Relaxed point defects in YScO3 (Ibca)

Each is one defect in a periodic cell, named by the atoms that it adds and removes. Nearby atoms may have rearranged, and its site needn't be the most stable one. Unless it was free, the lattice is the bulk crystal's, which may come from another functional.

One interstitial Co atom (CoO96Sc32Y32, charge +2, atomic moments summing to 2.9 μB), relaxed in r2SCAN:
161
Lattice="-10.1873 -10.2126 0 -10.1873 10.2126 0 -10.1873 0 -10.2933" pbc="T T T"
Y -22.918 -0.322 -10.29
Y -20.377 -7.653 -9.94
Y -25.47 -2.546 -9.925
Y -15.294 -2.547 -9.944
Y -20.376 2.554 -9.919
O -18.789 -6.358 -9.101
O -23.876 -3.861 -9.083
O -13.684 -3.851 -9.105
O -27.084 -1.252 -9.073
O -16.885 -1.239 -9.079
O -21.977 1.254 -9.077
O -18.771 3.866 -9.072
O -19.253 -3.569 -9.005
O -21.493 -1.537 -9.004
O -11.309 -1.454 -8.985
O -11.891 1.226 -9.034
O -26.577 1.541 -9.008
O -16.412 1.551 -8.999
O -24.351 3.578 -9.003
O -14.145 3.571 -8.984
O -19.26 6.656 -8.992
O -19.157 -9.092 -8.672
O -14.099 -1.042 -8.668
O -21.562 -6.201 -8.643
O -16.464 -3.997 -8.647
O -24.282 -1.106 -8.633
O -19.182 1.112 -8.63
O -21.559 4.014 -8.627
O -16.473 6.212 -8.621
Sc -17.794 -7.636 -7.731
Sc -19.978 -5.09 -7.715
Sc -14.921 -5.128 -7.729
Sc -12.696 -2.74 -7.718
Sc -22.921 -2.55 -7.727
Sc -17.839 -2.567 -7.723
Sc -25.844 0 -7.72
Sc -20.747 0 -7.72
Sc -15.795 0 -7.72
Co -12.8 0.001 -7.72
Sc -10.321 0 -7.72
Sc -22.921 2.55 -7.713
Sc -17.84 2.568 -7.717
Sc -12.696 2.741 -7.722
Sc -19.979 5.09 -7.725
Sc -14.92 5.128 -7.71
Sc -17.794 7.636 -7.709
O -16.473 -6.212 -6.819
O -21.558 -4.013 -6.813
O -11.375 -4.01 -6.797
O -19.182 -1.112 -6.811
O -8.97 -1.121 -6.768
O -14.1 1.042 -6.771
O -24.281 1.106 -6.808
O -16.464 3.997 -6.793
O -14.146 -3.571 -6.456
O -11.31 1.455 -6.455
O -16.896 -8.961 -6.368
O -19.26 -6.656 -6.448
O -13.689 -6.352 -6.357
O -18.771 -3.866 -6.368
O -16.412 -1.55 -6.441
O -21.977 -1.254 -6.363
O -11.89 -1.225 -6.406
O -16.885 1.239 -6.361
O -21.493 1.537 -6.436
O -19.254 3.569 -6.436
O -14.164 6.635 -6.437
O -16.39 8.672 -6.432
O -13.684 3.851 -6.335
O -18.789 6.358 -6.34
Y -15.283 -7.667 -5.515
Y -20.375 -2.553 -5.521
Y -10.189 -2.56 -5.5
Y -15.294 2.547 -5.496
Y -22.918 0.322 -5.15
Y -17.826 -5.435 -5.145
Y -12.751 -4.795 -5.116
Y -17.833 -0.342 -5.136
Y -7.61 -0.322 -5.117
Y -17.829 4.781 -5.139
Y -12.725 5.436 -5.143
Y -12.692 0.348 -4.957
Y -15.273 -2.545 -4.784
Y -20.374 2.545 -4.781
Y -10.169 2.559 -4.779
Y -15.278 7.654 -4.781
O -14.167 -8.677 -3.863
O -16.399 -6.644 -3.857
O -11.782 -6.354 -3.931
O -16.877 -3.855 -3.944
O -11.305 -3.566 -3.862
O -19.249 -1.547 -3.861
O -9.073 -1.538 -3.862
O -13.669 -1.253 -3.91
O -18.764 1.245 -3.933
O -8.579 1.251 -3.928
O -16.394 3.562 -3.859
O -11.785 3.85 -3.941
O -16.879 6.35 -3.928
O -11.299 6.635 -3.859
O -13.679 8.957 -3.941
O -14.159 1.549 -3.836
O -14.099 -4.001 -3.486
O -16.46 -1.111 -3.486
O -6.278 -1.11 -3.48
O -21.56 1.106 -3.478
O -19.184 3.997 -3.483
O -8.999 4.001 -3.492
O -14.086 6.203 -3.491
O -11.346 1.136 -3.431
Sc -12.735 -7.651 -2.593
Sc -15.666 -5.106 -2.574
Sc -10.553 -5.106 -2.573
Sc -17.821 -2.56 -2.577
Sc -12.735 -2.561 -2.554
Sc -7.641 -2.561 -2.573
Sc -19.974 0 -2.593
Sc -9.787 -0.001 -2.553
Sc -4.729 0.003 -2.599
Sc -17.829 2.561 -2.574
Sc -7.634 2.56 -2.57
Sc -15.657 5.107 -2.574
Sc -10.554 5.106 -2.573
Sc -12.73 7.623 -2.608
Sc -14.917 -0.003 -2.547
Sc -12.73 2.59 -2.538
O -14.099 -6.212 -1.661
O -8.996 -3.997 -1.664
O -11.373 -1.106 -1.669
O -16.465 1.11 -1.666
O -6.273 1.111 -1.661
O -14.086 4.01 -1.656
O -8.998 6.212 -1.655
O -11.345 9.076 -1.715
O -11.305 -6.646 -1.285
O -16.399 -3.569 -1.29
O -6.207 -3.561 -1.288
O -14.167 -1.536 -1.283
O -3.971 -1.548 -1.31
O -19.26 1.538 -1.285
O -9.062 1.546 -1.285
O -11.299 3.578 -1.288
O -11.782 -3.859 -1.216
O -18.765 -1.251 -1.219
O -8.576 -1.245 -1.213
O -13.679 1.256 -1.206
O -3.481 1.253 -1.237
O -16.879 3.863 -1.22
O -6.689 3.855 -1.203
O -11.785 6.362 -1.205
Y -10.186 -2.545 -0.366
Y -5.085 2.546 -0.363
Y -15.278 2.559 -0.366
Y -10.168 7.653 -0.368
Y -2.504 -0.347 -0.19
Y -12.751 -5.418 -0.031
Y -7.641 -4.781 -0.008
Y -17.797 0.322 -0.029
Y -7.646 0.342 -0.01
Y -12.725 4.777 -0.004
Y -7.639 5.435 -0.002
